Relaxed structures from a DFT study of interstitial H in amorphous In2O3

They can include metastable forms and reference structures, such as a clean host or a free molecule. Learned potentials proposed many of the starting structures, and made any amorphous part.

A periodic cell (HIn72O108, charge -1), relaxed in r2SCAN:
181
Lattice="13.5484 0 0 0 13.5484 0 0 0 13.5484" pbc="T T T"
In 0.543 2.592 0.112
O 5.305 4.685 0.05
In 9.659 6.35 0.138
In 3.902 11.364 0.386
In 12.912 6.618 0.72
O 11.106 10.772 0.667
O 0.775 11.376 0.743
In 11.22 3.644 0.756
O 1.01 0.724 0.929
O 12.921 8.689 1.044
O 9.853 8.264 1.056
O 2.823 9.575 1.148
O 3.051 6.25 1.191
In 12.478 12.279 1.237
In 6.784 5.507 1.339
In 4.27 8.016 1.329
In 9.212 10.373 1.382
O 5.753 11.146 1.362
O 4.591 2.195 1.473
O 11.205 5.641 1.544
In 9.272 0.774 1.58
In 3.767 4.292 1.573
O 8.285 12.492 1.653
In 2.897 0.828 1.799
O 6.241 7.458 1.848
O 12.937 2.959 1.891
O 8.654 5.266 2.118
O 11.202 0.035 2.249
O 10.254 2.584 2.2
O 3.147 12.26 2.225
O 0.525 5.983 2.305
O 7.735 2.027 2.438
O 2.272 3.186 2.493
In 1.688 10.825 2.694
O 5.514 4.563 2.853
In 12.278 9.324 2.936
O 8.048 10.16 3.114
O 13.187 11.394 3.07
In 6.741 11.991 3.054
In 5.868 2.124 3.223
In 0.403 4.162 3.253
In 10.141 6.417 3.265
In 1.751 7.222 3.318
In 11.836 1.699 3.42
O 3.638 7.99 3.407
O 5.527 0.064 3.469
In 8.867 3.484 3.547
In 7.089 8.354 3.458
O 0.767 9.062 3.604
O 2.666 0.792 3.908
O 11.784 7.509 3.889
O 10.854 10.53 3.858
O 8.762 7.545 4.323
O 5.448 10.851 4.34
In 3.816 12.611 4.282
In 2.757 2.805 4.574
O 12.682 3.219 4.611
H 1.614 4.408 4.588
O 10.104 4.84 4.618
O 2.719 10.755 4.636
O 12.717 0.446 4.844
In 12.171 12.02 4.808
O 9.999 1.987 4.946
O 4.778 2.531 4.914
O 7.248 3.766 4.879
In 5.747 5.341 4.923
O 5.941 7.531 4.986
In 9.183 10.726 4.982
O 7.867 12.425 4.976
In 4.342 9.14 5.056
O 0.931 6.654 5.182
O 3.808 4.978 5.488
In 1.095 9.609 5.663
In 12.448 7.007 5.791
In 9.152 0.367 5.933
In 11.212 3.718 5.986
O 0.217 11.435 6.004
O 10.437 12.171 6.106
O 7.907 9.674 6.18
In 6.174 11.489 6.194
O 1.636 2.498 6.283
O 4.669 13.071 6.302
In 2.591 6.304 6.407
In 8.282 7.508 6.353
O 2.713 8.425 6.358
In 13.536 1.223 6.553
In 5.458 1.635 6.6
O 12.888 8.835 6.602
O 7.109 5.783 6.846
O 7.491 1.326 6.893
In 7.819 3.72 6.897
O 5.093 9.809 6.977
O 12.205 5.386 7.075
O 10.325 7.452 7.055
O 12.314 2.672 7.543
O 9.735 3.936 7.599
O 5.965 3.445 7.73
O 1.486 0.241 7.916
In 2.639 3.098 7.948
O 1.75 5.12 7.894
In 0.491 11.816 8.007
O 7.077 11.972 7.973
In 3.435 13.105 7.994
O 12.58 13.377 7.986
O 9.692 0.522 8.114
In 11.424 9.061 8.137
O 4.087 1.593 8.174
In 3.571 8.969 8.244
O 2.461 11.027 8.204
O 4.198 6.824 8.259
In 7.723 10.027 8.302
O 7.76 7.921 8.406
In 10.848 12.298 8.401
O 9.801 10.432 8.529
In 13.404 4.391 8.605
In 10.611 5.934 8.566
In 6.223 6.361 8.733
In 7.715 0.186 8.836
O 12.497 10.711 8.923
In 10.636 2.406 8.975
O 1.101 2.8 9.403
O 11.931 7.487 9.4
O 1.817 8.023 9.428
O 3.548 3.97 9.647
In 2.675 6.077 9.637
In 0.341 0.849 9.737
In 5.463 3.003 9.708
O 11.573 4.351 9.714
O 4.206 9.695 10.042
O 3.743 12.896 10.01
O 6.392 1.167 10.086
O 9.157 6.02 10.095
O 11.941 1.351 10.2
O 9.018 2.605 10.295
O 6.394 4.83 10.336
In 2.749 11.117 10.344
O 0.82 12.333 10.343
O 7.497 9.916 10.403
O 0.474 5.561 10.461
In 8.455 7.92 10.547
O 6.339 7.502 10.613
In 0.085 7.718 10.594
O 10.818 12.292 10.667
O 8.149 12.873 10.742
In 12.623 11.366 10.988
In 2.55 2.889 11.191
In 9.14 11.075 11.158
In 8.411 4.438 11.319
O 9.993 9.12 11.355
In 5.666 9.452 11.439
In 4.905 0.028 11.517
O 3.49 5.938 11.525
O 4.492 2.186 11.576
In 12.131 4.915 11.624
In 8.098 1.233 11.669
O 1.233 1.33 11.688
O 13.049 9.532 11.788
In 11.37 0.728 12.035
In 5.525 6.188 12.026
O 5.315 11.441 12.186
O 2.337 10.952 12.319
O 7.526 3.033 12.608
O 10.208 4.548 12.624
O 11.584 6.9 12.561
O 0.961 7.508 12.654
O 12.735 12.822 12.677
O 12.17 2.559 12.769
In 1.397 12.997 12.781
O 6.44 0.492 12.945
In 1.999 5.737 12.931
O 7.724 6.062 12.864
O 5.013 8.12 12.924
In 11.286 8.989 13.022
O 9.61 0.747 13.071
O 8.32 10.655 13.057
O 2.376 3.633 13.165
O 13.507 4.841 13.235
O 3.477 13.387 13.244
In 5.68 2.541 13.286
In 1.101 9.502 13.342
In 6.937 12.084 13.472

A periodic cell (HIn72O108, charge -1), relaxed in HSE06:
181
Lattice="13.5484 0 0 0 13.5484 0 0 0 13.5484" pbc="T T T"
O 5.313 4.693 0.047
In 0.55 2.621 0.142
In 9.656 6.341 0.161
In 3.887 11.352 0.376
In 12.906 6.621 0.744
O 11.059 10.761 0.669
O 0.749 11.371 0.746
In 11.232 3.652 0.775
O 1.057 0.761 0.901
O 9.811 8.273 1.004
O 3.063 6.241 1.147
O 12.897 8.685 1.071
O 2.81 9.573 1.122
In 12.439 12.236 1.238
In 6.787 5.523 1.342
In 4.257 8.009 1.311
In 9.158 10.344 1.334
O 4.604 2.195 1.443
O 5.735 11.162 1.364
In 9.282 0.766 1.575
In 3.79 4.313 1.582
O 11.197 5.649 1.563
O 8.269 12.498 1.654
In 2.93 0.802 1.763
O 12.948 2.978 1.913
O 6.229 7.465 1.855
O 8.646 5.261 2.136
O 11.214 0.048 2.231
O 10.251 2.582 2.197
O 3.124 12.239 2.207
O 0.532 5.983 2.319
O 7.75 1.989 2.498
O 2.299 3.22 2.487
In 1.665 10.82 2.684
O 5.522 4.58 2.838
In 12.271 9.299 2.976
O 8.068 10.135 3.105
O 13.168 11.383 3.071
In 6.747 11.962 3.061
In 5.854 2.064 3.184
In 0.421 4.163 3.275
In 10.14 6.372 3.305
In 1.73 7.232 3.337
O 5.516 0.024 3.426
In 11.829 1.704 3.431
O 3.602 8.002 3.378
In 7.107 8.332 3.464
In 8.86 3.462 3.567
O 0.753 9.062 3.629
O 2.699 0.78 3.858
O 11.772 7.481 3.921
O 10.899 10.482 3.97
O 8.741 7.486 4.343
O 5.445 10.84 4.343
In 3.818 12.589 4.256
In 2.767 2.761 4.554
O 12.666 3.23 4.608
H 1.637 4.358 4.609
O 10.103 4.801 4.633
O 2.705 10.756 4.612
O 12.724 0.449 4.848
In 12.184 12.023 4.826
O 9.999 1.971 4.948
O 4.793 2.509 4.876
O 7.262 3.829 4.906
In 5.747 5.358 4.895
O 5.905 7.529 4.941
In 4.329 9.128 5.034
In 9.185 10.745 4.994
O 7.853 12.405 4.975
O 0.941 6.601 5.176
O 3.838 4.997 5.503
In 1.105 9.623 5.672
In 12.484 6.986 5.803
In 9.139 0.369 5.935
In 11.216 3.709 6.004
O 0.208 11.422 6.029
O 10.43 12.21 6.088
O 7.934 9.656 6.178
In 6.144 11.478 6.201
O 1.654 2.455 6.268
O 4.652 13.062 6.287
In 2.596 6.29 6.406
In 8.328 7.515 6.383
O 2.703 8.409 6.351
In 13.526 1.225 6.563
In 5.467 1.654 6.583
O 12.929 8.8 6.614
O 7.472 1.285 6.88
In 7.823 3.784 6.907
O 7.125 5.829 6.888
O 5.048 9.807 6.943
O 12.212 5.383 7.093
O 10.343 7.443 7.091
O 12.309 2.67 7.555
O 9.738 3.931 7.607
O 5.998 3.424 7.731
O 1.476 0.242 7.927
In 2.613 3.081 7.945
O 1.761 5.113 7.898
In 0.493 11.822 8.023
O 7.086 11.955 7.953
In 3.425 13.122 7.976
O 12.579 13.376 7.992
O 9.68 0.524 8.123
O 4.077 1.602 8.123
In 11.468 9.059 8.132
In 3.565 8.974 8.239
O 2.458 11.039 8.215
O 4.216 6.843 8.286
In 7.794 10.047 8.293
O 7.782 7.952 8.424
In 10.848 12.313 8.406
O 9.854 10.432 8.457
In 13.407 4.401 8.627
In 10.631 5.945 8.595
In 7.693 0.181 8.816
In 6.235 6.405 8.752
O 12.519 10.705 8.923
In 10.632 2.408 8.991
O 1.081 2.795 9.393
O 11.946 7.504 9.421
O 1.826 8.003 9.418
O 3.534 3.942 9.643
In 2.694 6.073 9.629
In 0.319 0.844 9.738
In 5.466 3.024 9.699
O 11.585 4.365 9.733
O 4.188 9.692 10.045
O 3.787 12.888 9.979
O 6.398 1.193 10.065
O 9.177 6.04 10.123
O 11.923 1.338 10.218
O 9.038 2.636 10.318
O 6.391 4.85 10.33
In 2.764 11.141 10.344
O 0.807 12.329 10.328
O 7.507 9.941 10.385
O 0.471 5.574 10.466
In 8.474 7.945 10.541
O 6.373 7.516 10.638
In 0.113 7.729 10.588
O 10.815 12.252 10.654
O 8.165 12.902 10.713
In 12.623 11.361 10.979
In 2.537 2.863 11.176
In 9.12 11.104 11.178
In 8.416 4.453 11.333
O 9.97 9.15 11.376
In 5.67 9.465 11.42
In 4.897 0.033 11.509
O 3.495 5.954 11.513
In 8.102 1.244 11.649
O 1.245 1.295 11.649
O 4.482 2.179 11.56
In 12.121 4.972 11.634
O 13.035 9.536 11.798
In 5.523 6.206 12.031
In 11.387 0.746 12.069
O 5.302 11.438 12.188
O 2.305 10.973 12.307
O 7.512 3.031 12.583
O 10.225 4.552 12.645
O 11.571 6.907 12.592
O 0.96 7.522 12.651
O 12.722 12.813 12.686
O 12.188 2.543 12.821
In 1.381 13.004 12.787
O 6.431 0.502 12.914
In 1.995 5.747 12.907
O 7.73 6.04 12.89
O 5.03 8.136 12.92
In 11.276 8.985 13.023
O 8.27 10.698 13.045
O 9.606 0.758 13.064
O 2.338 3.645 13.112
In 5.667 2.562 13.246
O 13.49 4.869 13.237
O 3.477 13.369 13.235
In 1.084 9.511 13.336
In 6.897 12.115 13.493

A periodic cell (HIn72O108, charge -1), relaxed in r2SCAN:
181
Lattice="13.5484 0 0 0 13.5484 0 0 0 13.5484" pbc="T T T"
In 0.561 2.653 0.119
O 5.298 4.667 0.06
In 9.624 6.309 0.068
O 10.913 10.912 0.237
In 3.801 11.316 0.374
In 12.822 6.668 0.6
In 11.242 3.618 0.695
O 9.791 8.223 0.878
O 0.656 11.34 0.893
O 1.16 0.871 1.022
O 12.773 8.741 1.033
O 2.74 9.509 1.122
O 3.219 6.357 1.234
In 6.796 5.444 1.333
In 4.42 8.164 1.268
O 5.636 11 1.309
In 12.295 12.062 1.313
In 9.188 10.287 1.361
In 9.309 0.708 1.549
O 4.551 2.26 1.498
O 11.184 5.641 1.472
In 3.781 4.332 1.64
O 8.215 12.463 1.605
O 6.336 7.43 1.723
In 3.068 0.704 1.828
O 12.989 3.096 1.889
O 0.685 6.002 1.904
O 8.66 5.19 2.109
O 11.243 0.044 2.182
O 10.311 2.545 2.164
O 3.044 12.161 2.239
O 7.782 1.96 2.441
In 1.576 10.752 2.768
O 2.293 3.611 2.898
O 5.539 4.556 2.899
In 1.97 7.192 3.001
O 7.789 10.102 3.02
In 6.633 11.946 2.985
In 12.229 9.194 3.059
O 10.444 10.238 3.12
O 5.342 0.018 3.169
In 5.909 2.041 3.184
In 10.118 6.353 3.228
In 11.986 1.71 3.337
In 0.366 4.447 3.292
O 3.828 8.053 3.334
O 13.01 11.228 3.291
In 7.062 8.227 3.426
In 8.927 3.407 3.542
O 0.783 8.867 3.586
O 2.71 0.796 3.919
O 11.85 7.301 3.873
O 8.815 7.578 4.29
O 5.338 10.93 4.344
In 3.747 12.529 4.298
O 1.332 5.919 4.538
O 12.789 3.283 4.59
O 10.12 4.801 4.595
O 2.677 10.644 4.602
O 12.988 0.476 4.686
In 2.906 2.762 4.663
In 9.152 10.668 4.691
O 10.105 1.952 4.924
O 4.927 2.445 4.916
O 7.328 3.737 4.892
O 7.769 12.42 4.876
In 5.755 5.208 5.002
O 6.027 7.411 5.038
In 4.299 9.165 5.032
In 12.391 12.088 5.168
O 10.376 12.103 5.622
O 3.854 4.74 5.746
In 0.961 9.406 5.665
In 9.185 0.294 5.815
In 11.26 3.717 5.948
In 12.114 7.223 5.922
O 12.19 9.363 6.13
O 7.943 9.732 6.123
O 0.571 11.358 6.056
In 2.486 6.205 6.219
In 6.187 11.486 6.157
O 1.636 2.671 6.259
In 8.142 7.527 6.295
H 0.389 7.568 6.322
O 2.714 8.298 6.29
O 4.624 13.062 6.295
In 0.033 1.297 6.479
In 5.509 1.553 6.639
O 7.554 1.253 6.838
In 7.878 3.668 6.901
O 7.122 5.721 6.908
O 5.062 9.793 6.923
O 12.161 5.424 7.04
O 10.205 7.446 7.038
O 12.431 13.102 7.314
O 12.372 2.677 7.529
O 9.786 3.895 7.581
O 6.05 3.331 7.748
In 2.712 3.24 7.915
O 1.746 5.222 7.876
O 1.368 0.338 7.958
In 0.499 11.857 8.047
O 6.972 11.991 7.98
In 3.37 13.143 7.995
O 9.734 0.506 8.051
O 4.031 1.613 8.117
In 11.285 9.252 8.073
In 3.562 8.982 8.217
In 7.754 10.09 8.259
O 2.497 11.099 8.262
O 4.234 6.89 8.365
O 7.725 7.976 8.364
In 13.413 4.459 8.547
In 10.585 5.943 8.534
O 9.776 10.648 8.523
In 10.947 12.451 8.628
In 6.224 6.366 8.749
In 7.747 0.176 8.793
In 10.688 2.391 8.948
O 12.499 10.776 8.989
O 11.93 7.608 9.195
O 1.177 2.955 9.448
O 1.804 8.115 9.416
O 3.637 4.051 9.603
In 2.658 6.17 9.639
In 5.492 2.989 9.716
O 11.575 4.324 9.665
In 0.553 1 9.882
O 12.008 1.065 10.006
O 4.18 9.717 10.04
O 3.638 13.01 10.041
O 6.391 1.131 10.066
O 9.158 6.017 10.07
O 9.075 2.555 10.286
O 6.407 4.815 10.344
O 0.391 5.676 10.342
O 0.804 12.422 10.281
O 7.491 9.943 10.354
In 2.769 11.165 10.397
In 0.028 7.793 10.51
In 8.442 7.933 10.482
O 6.358 7.483 10.626
O 8.215 12.877 10.683
O 10.847 12.281 10.799
In 12.7 11.413 11.079
O 9.989 9.129 11.217
In 9.123 11.073 11.224
In 2.64 3.169 11.28
In 8.413 4.407 11.29
In 5.688 9.468 11.389
In 4.881 0.057 11.513
In 12.124 4.965 11.539
O 4.497 2.236 11.586
O 3.391 5.783 11.568
In 8.101 1.195 11.663
O 1.365 1.492 11.781
O 13.037 9.526 11.765
In 11.396 0.671 11.99
In 5.493 6.157 12.015
O 5.228 11.447 12.141
O 11.55 6.914 12.425
O 2.183 11.049 12.356
O 7.522 2.995 12.578
O 10.224 4.52 12.569
O 0.915 7.527 12.645
O 12.192 2.467 12.739
O 12.825 12.857 12.727
O 7.696 5.971 12.839
O 4.966 8.121 12.827
O 6.419 0.467 12.942
In 11.212 8.996 12.93
In 1.386 13.104 12.926
O 9.631 0.739 13.038
O 8.169 10.545 13.035
O 13.473 4.819 13.108
In 1.974 5.823 13.116
In 5.682 2.539 13.299
O 3.503 13.376 13.298
O 2.417 3.729 13.353
In 1.001 9.508 13.379
In 6.846 12.024 13.475

A periodic cell (HIn72O108, charge -1), relaxed in HSE06:
181
Lattice="13.5484 0 0 0 13.5484 0 0 0 13.5484" pbc="T T T"
In 0.53 2.649 0.092
O 5.298 4.665 0.053
In 9.606 6.309 0.12
O 10.928 10.896 0.296
In 3.802 11.327 0.362
In 12.807 6.661 0.597
In 11.236 3.627 0.701
O 9.772 8.244 0.842
O 0.648 11.329 0.887
O 1.158 0.875 0.976
O 12.78 8.724 1.04
O 2.747 9.528 1.073
O 3.193 6.339 1.193
In 4.393 8.137 1.243
In 6.781 5.452 1.343
O 5.623 11.06 1.325
In 12.303 12.078 1.31
In 9.197 10.281 1.386
O 4.546 2.241 1.469
O 11.175 5.649 1.504
In 9.305 0.715 1.553
In 3.773 4.33 1.613
O 8.211 12.48 1.653
In 3.031 0.708 1.809
O 6.298 7.42 1.754
O 12.978 3.081 1.873
O 0.667 5.996 1.879
O 8.646 5.212 2.12
O 11.25 0.064 2.174
O 10.281 2.561 2.158
O 3.03 12.174 2.227
O 7.766 1.956 2.483
In 1.578 10.746 2.735
O 2.3 3.583 2.866
O 5.506 4.564 2.871
In 1.933 7.187 2.973
O 7.786 10.075 3.023
In 6.638 11.921 3.017
In 12.235 9.182 3.053
In 5.872 2.002 3.16
In 0.368 4.415 3.242
O 10.429 10.168 3.165
O 5.368 13.54 3.211
In 11.945 1.742 3.34
In 10.127 6.318 3.284
O 3.75 8.091 3.283
O 13.001 11.229 3.277
In 7.056 8.207 3.445
In 8.889 3.406 3.559
O 0.776 8.874 3.595
O 2.75 0.812 3.893
O 11.816 7.327 3.936
O 8.763 7.493 4.313
In 3.756 12.531 4.278
O 5.328 10.907 4.359
O 1.326 5.869 4.453
O 12.737 3.331 4.557
O 10.093 4.764 4.619
O 2.672 10.656 4.568
O 12.983 0.544 4.69
In 2.908 2.777 4.651
In 9.134 10.679 4.697
O 10.074 1.935 4.92
O 4.929 2.464 4.897
O 7.303 3.838 4.907
In 5.685 5.248 4.949
O 7.758 12.376 4.914
O 5.916 7.415 4.978
In 4.288 9.122 5.011
In 12.401 12.166 5.113
O 10.395 12.125 5.547
In 1.033 9.516 5.639
O 3.799 4.802 5.705
In 9.169 0.283 5.822
In 12.254 7.143 5.945
In 11.242 3.693 5.966
O 0.564 11.456 6.018
O 7.983 9.69 6.129
O 1.643 2.66 6.243
In 2.337 6.194 6.195
In 6.138 11.461 6.184
In 8.256 7.532 6.341
O 2.662 8.302 6.282
O 12.488 9.231 6.261
O 4.607 13.053 6.295
H 0.482 7.206 6.424
In 0.029 1.306 6.5
In 5.51 1.571 6.618
O 7.522 1.202 6.826
In 7.856 3.766 6.895
O 5.004 9.776 6.895
O 7.152 5.803 6.951
O 10.307 7.459 7.046
O 12.14 5.367 7.089
O 12.418 13.117 7.333
O 12.352 2.659 7.539
O 9.761 3.88 7.585
O 6.068 3.326 7.749
In 2.687 3.211 7.927
O 1.766 5.183 7.904
O 1.358 0.351 7.966
O 9.716 0.488 8.049
In 0.49 11.877 8.024
O 7.001 11.952 7.967
In 3.356 13.158 7.984
O 4.022 1.617 8.065
In 11.4 9.223 8.095
In 3.558 8.965 8.22
In 7.864 10.108 8.258
O 2.47 11.119 8.259
O 4.285 6.922 8.431
O 7.81 8.01 8.396
O 9.879 10.626 8.416
In 13.412 4.454 8.588
In 10.609 5.952 8.558
In 10.947 12.455 8.639
In 7.721 0.166 8.768
In 6.269 6.428 8.777
In 10.663 2.395 8.956
O 12.545 10.784 8.995
O 11.952 7.596 9.261
O 1.156 2.928 9.439
O 1.827 8.079 9.411
O 3.622 4.005 9.629
In 2.706 6.153 9.63
In 5.512 3.016 9.716
O 11.572 4.324 9.686
In 0.498 0.995 9.874
O 11.968 1.071 10.03
O 6.399 1.151 10.047
O 4.173 9.735 10.032
O 3.69 12.994 10.012
O 9.186 6.038 10.095
O 9.086 2.587 10.311
O 6.416 4.842 10.342
O 0.801 12.446 10.285
O 0.39 5.666 10.364
O 7.52 9.976 10.352
In 2.772 11.186 10.379
In 0.078 7.782 10.521
In 8.488 7.965 10.496
O 8.252 12.907 10.646
O 6.419 7.51 10.653
O 10.858 12.25 10.796
In 12.717 11.406 11.069
O 9.991 9.179 11.239
In 2.632 3.095 11.267
In 8.418 4.425 11.309
In 9.11 11.111 11.271
In 5.696 9.489 11.36
In 4.89 0.047 11.509
In 12.088 5.022 11.54
In 8.102 1.206 11.641
O 4.502 2.214 11.579
O 3.422 5.851 11.561
O 1.337 1.474 11.758
O 13.04 9.527 11.767
In 11.379 0.652 12.009
In 5.511 6.186 12.021
O 5.247 11.448 12.154
O 2.169 11.059 12.329
O 11.527 6.925 12.456
O 7.507 2.992 12.554
O 10.221 4.541 12.597
O 0.913 7.528 12.636
O 12.818 12.842 12.721
O 12.159 2.424 12.783
O 5.013 8.148 12.828
O 6.423 0.468 12.92
O 7.695 5.959 12.869
In 11.213 9.005 12.938
In 1.379 13.1 12.896
O 9.605 0.71 13.037
O 13.429 4.814 13.098
In 1.964 5.816 13.062
O 8.188 10.614 13.074
In 5.677 2.546 13.277
O 2.378 3.73 13.292
O 3.489 13.366 13.277
In 0.998 9.513 13.364
In 6.841 12.053 13.519

A periodic cell (HIn72O108, charge -1), relaxed in r2SCAN:
181
Lattice="13.5484 0 0 0 13.5484 0 0 0 13.5484" pbc="T T T"
In 0.515 2.591 0.082
O 5.262 4.744 0.109
In 9.61 6.353 0.164
In 3.893 11.287 0.296
O 10.959 10.879 0.487
In 12.843 6.681 0.652
O 0.765 11.405 0.683
In 11.286 3.708 0.785
O 1.065 0.748 0.89
O 9.822 8.29 1.035
O 12.841 8.765 1.033
O 2.762 9.527 1.12
O 3.059 6.348 1.232
In 12.427 12.217 1.176
In 4.349 8.096 1.255
In 9.136 10.352 1.336
O 5.735 11.099 1.312
O 4.418 2.263 1.415
In 6.772 5.477 1.435
In 2.996 0.649 1.634
In 9.355 0.749 1.597
In 3.724 4.353 1.634
O 11.176 5.701 1.569
O 8.273 12.499 1.605
O 13.075 3.077 1.949
O 6.194 7.4 1.998
O 8.662 5.181 2.13
O 10.349 2.573 2.222
O 0.508 6.084 2.166
O 3.152 12.152 2.176
O 11.263 13.54 2.315
O 7.816 1.96 2.482
In 1.639 10.794 2.631
O 5.514 4.394 2.909
In 5.874 2.08 3.047
In 12.267 9.241 2.995
O 13.155 11.312 3.016
In 6.731 12.008 2.999
O 2.332 3.888 3.105
In 1.863 7.227 3.129
O 8.038 10.196 3.119
O 5.429 0.062 3.179
In 10.055 6.405 3.306
In 12 1.756 3.358
In 0.33 4.45 3.381
O 3.721 8.117 3.352
In 8.921 3.425 3.586
In 6.926 8.488 3.587
O 0.787 8.98 3.617
O 2.658 0.799 3.737
O 11.748 7.438 3.949
O 10.841 10.476 3.881
In 3.811 12.646 4.212
H 4.501 6.933 4.259
O 8.504 7.392 4.319
O 5.364 11 4.316
O 12.742 3.322 4.634
O 2.602 10.85 4.629
In 2.796 2.637 4.676
O 10.096 4.838 4.663
In 12.109 12.09 4.677
O 12.802 0.475 4.786
O 4.895 2.434 4.846
O 1.094 6.162 4.882
O 10.064 2.008 4.992
O 7.342 3.6 4.988
In 4.152 9.356 5
In 9.152 10.773 4.979
O 7.8 12.47 4.961
In 5.544 4.667 5.143
O 4.77 6.644 5.164
In 1.034 9.666 5.648
In 12.677 6.83 5.704
In 9.13 0.415 5.937
In 11.217 3.693 6.009
O 3.601 4.327 6.033
O 0.006 11.386 6.014
O 10.41 12.256 6.01
O 7.838 9.617 6.088
In 6.154 11.519 6.194
O 1.524 2.508 6.256
In 2.797 6.248 6.306
O 2.608 8.394 6.28
O 4.648 13.109 6.257
In 8.402 7.435 6.389
In 13.491 1.206 6.576
In 5.512 1.602 6.617
O 13.034 8.622 6.601
O 7.114 5.789 6.854
O 5.017 9.817 6.86
O 7.515 1.318 6.983
In 7.886 3.741 6.991
O 12.254 5.347 7.065
O 10.377 7.398 7.053
O 12.289 2.647 7.563
O 5.962 3.479 7.655
O 9.782 3.956 7.666
In 2.713 3.299 7.787
O 1.456 0.218 7.882
O 1.709 5.307 7.878
O 7.121 11.963 7.95
In 11.519 8.998 8.046
In 0.48 11.821 7.981
In 3.415 13.169 7.971
O 12.562 13.37 8.01
O 9.702 0.505 8.145
O 4.055 1.659 8.114
O 2.443 11.032 8.149
O 4.199 6.853 8.222
In 3.529 8.971 8.181
In 7.82 10.024 8.23
O 9.896 10.376 8.232
In 10.844 12.261 8.322
O 7.806 7.926 8.389
In 13.454 4.41 8.61
In 10.643 5.915 8.566
In 6.228 6.396 8.724
In 7.732 0.168 8.886
O 12.543 10.657 8.9
In 10.653 2.384 9.011
O 1.165 2.825 9.315
O 11.949 7.472 9.404
O 1.875 8.138 9.506
O 3.545 4.064 9.606
In 2.68 6.147 9.638
In 0.365 0.888 9.722
In 5.424 3.04 9.656
O 11.619 4.353 9.71
O 4.3 9.757 9.916
O 3.713 12.906 9.974
O 6.364 1.204 10.062
O 9.209 6.025 10.13
O 11.979 1.383 10.244
O 9.027 2.602 10.334
O 6.397 4.841 10.314
O 7.562 9.954 10.318
In 2.767 11.088 10.293
O 0.831 12.367 10.378
O 0.52 5.607 10.479
In 8.505 7.942 10.51
O 6.384 7.522 10.601
In 0.105 7.767 10.567
O 10.774 12.268 10.584
O 8.069 12.893 10.824
In 12.599 11.372 10.935
In 2.502 2.996 11.137
In 9.11 11.121 11.233
In 8.404 4.454 11.336
O 10.007 9.186 11.299
In 5.73 9.508 11.355
In 4.893 0.057 11.459
O 4.417 2.22 11.515
In 12.063 5.06 11.579
O 3.491 5.993 11.556
In 8.048 1.275 11.716
O 1.225 1.409 11.672
O 13.033 9.545 11.765
In 11.318 0.702 12.029
In 5.551 6.229 12.04
O 5.312 11.476 12.121
O 2.354 10.892 12.269
O 11.499 6.953 12.538
O 7.455 3.075 12.615
O 10.209 4.558 12.642
O 12.708 12.804 12.633
O 0.892 7.504 12.677
In 1.356 13.007 12.696
O 12.108 2.397 12.949
In 1.971 5.769 12.948
O 7.682 6.05 12.907
O 5.094 8.203 12.886
O 6.345 0.556 12.96
In 11.242 9.039 12.993
O 8.176 10.598 13.033
O 9.557 0.677 13.072
In 5.563 2.629 13.216
O 2.349 3.689 13.222
O 13.385 4.828 13.192
O 3.453 13.33 13.179
In 1.06 9.516 13.301
In 6.896 12.136 13.447
